Relaxed surfaces of Mn7Al19 (P-3m1)

Miller indices refer to the conventional cell with roughly a = 7.5 Å, c = 7.9 Å. A slab's termination, or an adsorbate's site, needn't be the most stable one. Unless it was free, the lattice is the bulk crystal's, which may come from another functional.

A (0001) slab (76 Al and 28 Mn atoms), relaxed in r2SCAN with the first 44 atoms held:
104
Lattice="7.4966 0 0 0 12.9583 0 0 0 29.6071" pbc="T T F"
Al 2.25 1.281 11.583
Al 5.246 1.281 11.583
Al 3.748 3.886 11.594
Al 1.498 7.76 11.583
Al 5.999 7.76 11.583
Al 0 10.365 11.594
Mn 0 1.502 13.047
Mn 3.748 7.981 13.047
Al 1.391 3.51 13.069
Al 6.106 3.51 13.069
Mn 2.441 5.715 13.055
Mn 5.056 5.715 13.055
Al 0 5.925 13.067
Al 2.357 9.989 13.069
Al 5.139 9.989 13.069
Mn 1.308 12.194 13.055
Mn 6.189 12.194 13.055
Al 3.748 12.405 13.067
Al 2.297 1.308 14.555
Al 5.2 1.308 14.555
Al 3.748 3.83 14.554
Al 1.452 7.787 14.555
Al 6.045 7.787 14.555
Al 0 10.309 14.554
Al 3.748 6.476 15.052
Al 0 12.955 15.052
Al 0 2.632 15.536
Al 1.459 5.162 15.538
Al 6.037 5.162 15.538
Al 3.748 9.111 15.536
Al 2.289 11.641 15.538
Al 5.208 11.641 15.538
Al 3.748 0.547 17.028
Mn 1.326 0.759 17.006
Mn 6.171 0.759 17.006
Al 2.362 2.954 17.019
Al 5.135 2.954 17.019
Mn 3.748 4.951 17.012
Al 0 7.026 17.028
Mn 2.423 7.239 17.006
Mn 5.074 7.239 17.006
Al 1.387 9.433 17.019
Al 6.11 9.433 17.019
Mn 0 11.43 17.012
Al 0 0.006 6.967
Al 3.748 6.485 6.967
Al 0 2.644 7.769
Al 1.456 5.172 7.768
Al 6.041 5.172 7.768
Al 3.748 9.123 7.769
Al 2.293 11.651 7.768
Al 5.204 11.651 7.768
Al 3.748 0.579 9.073
Mn 1.288 0.745 9.073
Mn 6.208 0.745 9.073
Al 2.379 2.946 9.055
Al 5.118 2.946 9.055
Mn 3.748 4.987 9.077
Al 0 7.058 9.073
Mn 2.46 7.224 9.073
Mn 5.037 7.224 9.073
Al 1.369 9.425 9.055
Al 6.127 9.425 9.055
Mn 0 11.466 9.077
Al 0 2.627 10.617
Al 1.466 5.164 10.622
Al 6.031 5.164 10.622
Al 3.748 9.106 10.617
Al 2.283 11.643 10.622
Al 5.214 11.643 10.622
Mn 3.748 6.47 11.053
Mn 0 12.949 11.053
Al 0 2.604 18.532
Al 1.485 5.17 18.529
Al 6.012 5.17 18.529
Al 3.748 9.083 18.532
Al 2.264 11.649 18.529
Al 5.233 11.649 18.529
Mn 3.748 6.478 18.952
Mn 0 12.957 18.952
Al 2.254 1.277 19.457
Al 5.243 1.277 19.457
Al 3.748 3.893 19.459
Al 1.495 7.756 19.457
Al 6.002 7.756 19.457
Al 0 10.372 19.459
Mn 0 1.47 21.007
Al 1.355 3.524 21.038
Al 6.142 3.524 21.038
Mn 2.472 5.712 21.002
Mn 5.024 5.712 21.002
Al 0 5.87 21.008
Mn 3.748 7.949 21.007
Al 2.394 10.004 21.038
Al 5.103 10.004 21.038
Mn 1.276 12.191 21.002
Mn 6.221 12.191 21.002
Al 3.748 12.35 21.008
Al 2.316 1.306 22.223
Al 5.181 1.306 22.223
Al 3.748 3.805 22.224
Al 1.432 7.785 22.223
Al 6.064 7.785 22.223
Al 0 10.284 22.224

A (0001) slab (76 Al and 28 Mn atoms, net moment 1.6 μB), relaxed in r2SCAN with the first 50 atoms held:
104
Lattice="7.4966 0 0 0 12.9583 0 0 0 30.1032" pbc="T T F"
Al 2.25 1.281 11.583
Al 5.246 1.281 11.583
Al 3.748 3.886 11.594
Al 1.498 7.76 11.583
Al 5.999 7.76 11.583
Al 0 10.365 11.594
Mn 0 1.502 13.047
Mn 3.748 7.981 13.047
Al 1.391 3.51 13.069
Al 6.106 3.51 13.069
Mn 2.441 5.715 13.055
Mn 5.056 5.715 13.055
Al 0 5.925 13.067
Al 2.357 9.989 13.069
Al 5.139 9.989 13.069
Mn 1.308 12.194 13.055
Mn 6.189 12.194 13.055
Al 3.748 12.405 13.067
Al 2.297 1.308 14.555
Al 5.2 1.308 14.555
Al 3.748 3.83 14.554
Al 1.452 7.787 14.555
Al 6.045 7.787 14.555
Al 0 10.309 14.554
Al 3.748 6.476 15.052
Al 0 12.955 15.052
Al 0 2.632 15.536
Al 1.459 5.162 15.538
Al 6.037 5.162 15.538
Al 3.748 9.111 15.536
Al 2.289 11.641 15.538
Al 5.208 11.641 15.538
Al 3.748 0.547 17.028
Mn 1.326 0.759 17.006
Mn 6.171 0.759 17.006
Al 2.362 2.954 17.019
Al 5.135 2.954 17.019
Mn 3.748 4.951 17.012
Al 0 7.026 17.028
Mn 2.423 7.239 17.006
Mn 5.074 7.239 17.006
Al 1.387 9.433 17.019
Al 6.11 9.433 17.019
Mn 0 11.43 17.012
Al 0 2.598 18.506
Al 1.479 5.174 18.509
Al 6.017 5.174 18.509
Al 3.748 9.078 18.506
Al 2.269 11.653 18.509
Al 5.228 11.653 18.509
Al 3.748 6.491 6.977
Al 0 2.627 7.815
Al 1.451 5.173 7.789
Al 6.045 5.173 7.789
Al 3.748 9.129 7.796
Al 2.274 11.625 7.834
Al 5.222 11.625 7.834
Al 3.748 0.583 9.009
Mn 1.278 0.728 9.039
Mn 6.219 0.728 9.039
Al 2.384 2.932 9.044
Al 5.113 2.932 9.044
Mn 3.748 4.983 9.081
Al 0 7.055 9.093
Mn 2.459 7.217 9.082
Mn 5.038 7.217 9.082
Al 1.356 9.413 9.07
Al 6.141 9.413 9.07
Mn 0 11.471 9.068
Al 0 2.607 10.624
Al 1.464 5.158 10.629
Al 6.033 5.158 10.629
Al 3.748 9.108 10.627
Al 2.273 11.645 10.631
Al 5.224 11.645 10.631
Mn 0 12.952 11.048
Mn 3.748 6.472 11.059
Mn 0 12.949 18.925
Mn 3.748 6.479 18.957
Al 2.264 1.285 19.473
Al 5.232 1.285 19.473
Al 3.748 3.893 19.455
Al 1.498 7.757 19.453
Al 5.999 7.757 19.453
Al 0 10.349 19.485
Mn 0 1.469 20.972
Al 1.362 3.506 21.029
Al 6.134 3.506 21.029
Mn 2.472 5.702 21.017
Mn 5.025 5.702 21.017
Al 0 5.87 21.008
Mn 3.748 7.963 21.014
Al 2.383 10.015 21.02
Al 5.114 10.015 21.02
Mn 1.277 12.205 20.975
Mn 6.219 12.205 20.975
Al 3.748 12.374 20.993
Al 3.748 3.777 22.236
Al 1.419 7.805 22.217
Al 6.078 7.805 22.217
Al 2.303 1.285 22.324
Al 5.194 1.285 22.324
Al 0 10.301 22.312
Al 0 12.923 23.087

A (10-10) slab (38 Al and 14 Mn atoms, net moment 2.6 μB), relaxed in r2SCAN with the first 18 atoms held:
52
Lattice="7.4966 0 0 0 7.9116 0 0 0 26.6842" pbc="T T F"
Al 1.459 4.457 11.412
Al 6.037 4.457 11.412
Al 1.479 7.428 11.398
Al 6.017 7.428 11.398
Mn 3.748 5.931 11.622
Al 3.748 0.513 12.69
Al 3.748 3.473 12.745
Al 1.391 1.989 13.065
Al 6.106 1.989 13.065
Al 2.362 5.938 13.619
Al 5.135 5.938 13.619
Al 0 4.456 13.942
Al 0 7.426 13.974
Mn 0 1.967 15.073
Al 2.25 0.504 15.295
Al 5.246 0.504 15.295
Al 2.297 3.476 15.267
Al 5.2 3.476 15.267
Al 1.329 6.008 7.145
Al 6.168 6.008 7.145
Al 3.748 4.577 7.489
Al 3.748 7.312 7.552
Mn 3.748 1.976 8.403
Al 1.419 3.51 8.736
Al 6.078 3.51 8.736
Al 1.468 0.479 8.792
Al 6.028 0.479 8.792
Mn 2.415 5.932 9.444
Mn 5.082 5.932 9.444
Al 0 5.94 9.52
Al 3.748 3.953 10.091
Mn 3.748 7.907 10.088
Al 0 1.976 10.611
Mn 2.446 1.969 10.832
Mn 5.051 1.969 10.832
Mn 1.327 5.938 15.846
Mn 6.169 5.938 15.846
Al 3.748 5.955 16.066
Al 0 3.988 16.59
Mn 0 7.871 16.592
Mn 1.326 1.986 17.218
Al 3.748 1.988 17.157
Mn 6.171 1.986 17.218
Al 2.32 4.419 17.923
Al 5.176 4.419 17.923
Al 2.307 7.5 17.902
Al 5.189 7.5 17.902
Mn 0 5.959 18.328
Al 0 0.664 19.114
Al 0 3.366 19.227
Al 2.417 2.016 19.539
Al 5.079 2.016 19.539

A (01-11) slab (114 Al and 42 Mn atoms), relaxed in r2SCAN with the first 62 atoms held:
156
Lattice="10.8992 0 0 5.1612 14.0527 0 0 0 28.6809" pbc="T T F"
Al 11.203 3.863 11.449
Mn 8.854 4.73 11.353
Al 13.783 10.889 11.449
Mn 11.435 11.756 11.353
Mn 2.633 3.011 11.505
Mn 5.214 10.037 11.505
Al 9.262 2.141 12.164
Al 10.842 6.435 12.158
Al 11.843 9.168 12.164
Al 13.423 13.462 12.158
Al 5.076 2.13 12.264
Al 7.656 9.156 12.264
Al 2.81 0.543 12.631
Al 4.374 4.778 12.627
Al 5.39 7.57 12.631
Al 6.955 11.805 12.627
Al 7.184 3.847 12.913
Al 8.143 6.463 12.918
Al 9.765 10.873 12.913
Al 10.724 13.49 12.918
Al 2.686 6.975 13.131
Al 5.267 14.001 13.131
Mn 11.709 2.266 13.28
Mn 12.626 4.746 13.282
Mn 14.29 9.293 13.28
Mn 15.207 11.772 13.282
Al 9.982 4.301 13.798
Al 12.563 11.328 13.798
Mn 3.143 2.826 13.932
Mn 5.724 9.852 13.932
Al 7.265 1.326 14.107
Al 9.846 8.352 14.107
Mn 4.59 0.904 14.613
Mn 5.497 3.359 14.62
Mn 7.171 7.93 14.613
Mn 8.077 10.385 14.62
Al 6.23 5.682 14.78
Al 8.811 12.709 14.78
Al 10.059 1.776 14.998
Al 11.678 6.196 14.988
Al 12.639 8.802 14.998
Al 14.259 13.222 14.988
Al 1.98 0.866 15.276
Al 3.537 5.067 15.277
Al 4.561 7.892 15.276
Al 6.118 12.093 15.277
Al 12.152 3.504 15.664
Al 14.733 10.53 15.664
Al 7.974 3.482 15.752
Al 8.977 6.225 15.753
Al 10.555 10.508 15.752
Al 11.558 13.251 15.753
Mn 3.698 2.624 16.371
Mn 6.279 9.651 16.371
Mn 8.376 0.905 16.523
Al 6.046 1.758 16.467
Mn 10.957 7.932 16.523
Al 8.627 8.784 16.467
Al 4.106 0.036 17.182
Al 5.686 4.33 17.176
Al 6.687 7.062 17.182
Al 8.267 11.356 17.176
Al 2.596 1.597 7.298
Al 3.532 4.125 7.277
Al 5.177 8.623 7.298
Al 6.113 11.151 7.277
Al 10.281 4.21 7.353
Al 12.862 11.236 7.353
Al 7.998 2.55 7.685
Al 9.589 6.94 7.683
Al 10.579 9.577 7.685
Al 12.169 13.967 7.683
Al 10.837 1.472 7.789
Al 12.488 5.922 7.789
Al 13.418 8.498 7.789
Al 15.069 12.948 7.789
Al 5.271 2.046 7.876
Al 7.852 9.073 7.876
Mn 5.977 4.39 8.175
Mn 6.864 6.844 8.207
Mn 8.557 11.416 8.175
Mn 9.445 13.871 8.207
Al 4.312 6.378 8.656
Al 6.892 13.404 8.656
Mn 8.289 4.93 8.806
Mn 10.869 11.957 8.806
Al 1.543 3.423 9.109
Al 4.124 10.449 9.109
Mn 9.778 2.998 9.608
Mn 10.68 5.447 9.597
Mn 12.359 10.025 9.608
Mn 13.261 12.474 9.597
Al 8.868 0.736 9.669
Al 11.448 7.762 9.669
Al 3.398 1.276 9.993
Al 4.345 3.841 9.981
Al 5.979 8.303 9.993
Al 6.926 10.868 9.981
Al 6.122 0.15 10.258
Al 7.14 2.957 10.261
Al 8.702 7.177 10.258
Al 9.72 9.984 10.261
Al 6.402 5.609 10.633
Al 8.983 12.635 10.633
Al 0.682 1.278 10.705
Al 2.267 5.586 10.707
Al 3.263 8.305 10.705
Al 4.847 12.612 10.707
Al 10.845 0.016 17.292
Al 13.426 7.042 17.292
Al 10.145 2.671 17.645
Al 11.161 5.444 17.649
Al 12.726 9.697 17.645
Al 13.742 12.47 17.649
Al 2.036 1.762 17.96
Al 2.992 4.341 17.967
Al 4.616 8.788 17.96
Al 5.572 11.367 17.967
Al 8.422 4.876 18.198
Al 11.003 11.902 18.198
Mn 6.552 0.157 18.269
Mn 7.47 2.651 18.268
Mn 9.133 7.184 18.269
Mn 10.051 9.677 18.268
Al 4.821 2.195 18.827
Al 7.402 9.222 18.827
Mn 8.913 0.707 18.927
Mn 11.493 7.734 18.927
Al 4.636 6.266 19.131
Al 7.217 13.293 19.131
Mn 11.242 1.238 19.655
Mn 12.943 5.83 19.657
Mn 13.823 8.264 19.655
Mn 15.523 12.857 19.657
Al 12.013 3.561 19.993
Al 14.594 10.588 19.993
Al 6.504 4.077 20.065
Al 7.466 6.724 20.07
Al 9.085 11.104 20.065
Al 10.046 13.75 20.07
Al 9.29 2.999 20.241
Al 10.297 5.749 20.244
Al 11.87 10.025 20.241
Al 12.878 12.775 20.244
Al 7.015 1.402 20.577
Al 9.595 8.428 20.577
Al 2.773 1.419 20.76
Al 3.766 4.125 20.788
Al 5.354 8.446 20.76
Al 6.347 11.152 20.788
Mn 9.327 0.564 21.486
Mn 11.907 7.591 21.486
Mn 5.716 5.847 21.672
Al 3.418 6.727 21.678
Mn 8.297 12.873 21.672
Al 5.998 13.753 21.678

A (10-11) slab (114 Al and 42 Mn atoms, net moment 1.4 μB), relaxed in r2SCAN with the first 66 atoms held:
156
Lattice="10.8992 0 0 -5.1513 14.0564 0 0 0 29.3299" pbc="T T F"
Mn 7.166 1.241 11.468
Mn 6.274 3.701 11.471
Mn 4.59 8.27 11.468
Mn 3.698 10.73 11.471
Al 4.556 1.689 11.96
Al 1.98 8.717 11.96
Al 8.622 3.163 12.157
Al 6.046 10.191 12.157
Al 1.794 4.645 12.328
Al -0.782 11.673 12.328
Mn 0.053 2.606 12.804
Mn -0.854 5.09 12.81
Mn -2.523 9.635 12.804
Mn -3.429 12.118 12.81
Al 0.774 0.295 12.969
Al -1.802 7.323 12.969
Al 4.603 4.197 13.193
Al 3.649 6.815 13.19
Al 2.028 11.225 13.193
Al 1.074 13.843 13.19
Al 8.972 0.862 13.484
Al 7.401 5.147 13.488
Al 6.397 7.89 13.484
Al 4.826 12.175 13.488
Al 6.682 2.468 13.886
Al 4.106 9.496 13.886
Al 2.495 2.531 13.965
Al 0.957 6.739 13.978
Al -0.081 9.56 13.965
Al -1.619 13.767 13.978
Mn 9.128 3.352 14.578
Mn 0.563 4.21 14.636
Mn 6.553 10.38 14.578
Mn -2.013 11.238 14.636
Mn 2.916 5.074 14.737
Mn 0.341 12.102 14.737
Al 0.229 1.683 15.355
Al -1.327 5.921 15.364
Al 5.394 5.968 15.442
Al -2.347 8.711 15.355
Al -3.903 12.949 15.364
Al 2.818 12.996 15.442
Al 5.681 0.551 15.833
Al 4.685 3.285 15.829
Al 3.105 7.579 15.833
Al 2.109 10.313 15.829
Al 8.424 1.624 16.13
Al 7.478 4.236 16.132
Al 5.849 8.652 16.13
Al 4.903 11.264 16.132
Al 2.982 1.113 16.346
Al 0.406 8.141 16.346
Mn 2.01 3.35 16.485
Mn 1.117 5.81 16.487
Mn -0.566 10.378 16.485
Mn -1.458 12.838 16.487
Al -0.6 3.797 16.976
Al -3.176 10.825 16.976
Al 3.466 5.271 17.173
Al 0.89 12.3 17.173
Al 7.537 6.753 17.344
Al 4.961 13.781 17.344
Mn 7.465 0.17 17.826
Mn 5.796 4.715 17.821
Mn 4.889 7.199 17.826
Mn 3.22 11.743 17.821
Al 0.239 8.058 6.975
Al 7.005 2.574 7.412
Al 4.38 9.591 7.401
Mn 5.233 0.542 7.695
Mn 4.333 2.983 7.71
Mn 2.628 7.564 7.696
Mn 1.722 9.993 7.699
Al 3.457 5.265 7.973
Al 0.863 12.286 7.975
Al 10.016 2.172 8.18
Al 9.059 4.787 8.183
Al 7.434 9.223 8.182
Al 6.479 11.835 8.178
Al 0.73 5.807 8.416
Al -0.852 10.105 8.429
Al 1.769 3.017 8.463
Al -1.856 12.913 8.457
Al 1.017 0.38 8.899
Al 7.73 0.38 8.949
Al -1.609 7.39 8.93
Al 5.144 7.433 8.945
Al 6.143 4.706 8.956
Al 3.556 11.718 8.955
Mn 3.359 1.244 9.52
Mn 5.717 2.1 9.587
Mn 0.784 8.273 9.552
Mn 3.144 9.133 9.598
Mn 8.118 2.966 9.69
Mn 5.538 10.011 9.683
Al 2.811 6.583 10.325
Al 1.244 10.863 10.342
Al 3.825 3.844 10.363
Al -0.312 3.862 10.41
Al -2.894 10.919 10.41
Al 0.247 13.606 10.351
Al 9.86 1.166 10.804
Al 8.274 5.469 10.801
Al 7.283 8.208 10.8
Al 5.69 12.506 10.804
Al 1.757 2.139 11.118
Al 0.119 6.528 11.095
Al -0.834 9.17 11.111
Al -2.445 13.571 11.105
Al 5.592 6.044 11.314
Al 3.014 13.067 11.318
Al 6.497 2.398 18.004
Al 3.917 9.421 18.007
Al 1.042 1.888 18.201
Al -0.559 6.292 18.211
Al -1.525 8.937 18.217
Al -3.152 13.323 18.203
Al 4.805 0.235 18.502
Al 3.814 2.959 18.505
Al 2.234 7.247 18.508
Al 1.23 10.003 18.511
Al 1.502 4.546 18.905
Al -1.086 11.602 18.906
Al 9.262 1.839 18.997
Al 8.248 4.606 18.994
Al 6.691 8.866 19.012
Al 5.669 11.631 18.983
Mn 3.929 5.437 19.621
Mn 6.339 6.322 19.633
Mn 1.339 12.496 19.621
Mn 3.761 13.357 19.636
Mn 0.372 0.168 19.799
Mn -2.21 7.186 19.768
Al 2.727 1.021 20.417
Al 6.958 1.026 20.382
Al 5.964 3.744 20.386
Al 4.384 8.035 20.39
Al 0.207 8.071 20.362
Al 3.375 10.768 20.382
Al 0.465 2.577 20.848
Al -3.153 12.419 20.834
Al -0.528 5.319 20.863
Al -2.126 9.694 20.887
Al 3.044 3.631 21.128
Al 2.078 6.241 21.114
Al 0.453 10.684 21.115
Al -0.512 13.291 21.119
Al 8.606 3.164 21.369
Al 6.018 10.186 21.37
Mn 9.453 0.865 21.621
Mn 7.789 5.474 21.606
Mn 6.889 7.897 21.607
Mn 5.186 12.49 21.607
Al 5.184 5.885 21.904
Al 2.575 12.915 21.897
Al -1.61 7.41 22.325
